Relaxed crystal structures

Fe3Ge4As3 (Im-3m), relaxed in r2SCAN:
{"group": "Im-3m", "cell": {"a": 8.327}, "sites": [["Fe", "12e", 0.3489, 0, 0], ["As", "12d", 0.25, 0, 0.5], ["Ge", "16f", 0.1634, 0.1634, 0.1634]]}

NbFeAs4 (Cm), relaxed in r2SCAN:
{"group": "Cm", "cell": {"a": 9.18, "b": 3.459, "c": 7.579, "beta": 120.05}, "sites": [["Nb", "2a", 0.157, 0, 0.196], ["Fe", "2a", 0.8473, 0, 0.8072], ["As", "2a", 0.4109, 0, 0.112], ["As", "2a", 0.5972, 0, 0.8964], ["As", "2a", 0.1615, 0, 0.5532], ["As", "2a", 0.8636, 0, 0.48]]}

FeCoSi4 (P4/mmm), relaxed in r2SCAN:
{"group": "P4/mmm", "cell": {"a": 3.774, "c": 5.345}, "sites": [["Fe", "1a", 0, 0, 0], ["Co", "1d", 0.5, 0.5, 0.5], ["Si", "4i", 0, 0.5, 0.2513]]}

LiMgFe4As4 (P4mm), relaxed in r2SCAN:
{"group": "P4mm", "cell": {"a": 3.866, "c": 11.963}, "sites": [["Fe", "2c", 0.5, 0, 0.2376], ["Fe", "2c", 0.5, 0, 0.7661], ["As", "1b", 0.5, 0.5, 0.1188], ["As", "1a", 0, 0, 0.3663], ["As", "1b", 0.5, 0.5, 0.634], ["As", "1a", 0, 0, 0.8845], ["Li", "1b", 0.5, 0.5, 0.4102], ["Mg", "1a", 0, 0, 0.588]]}
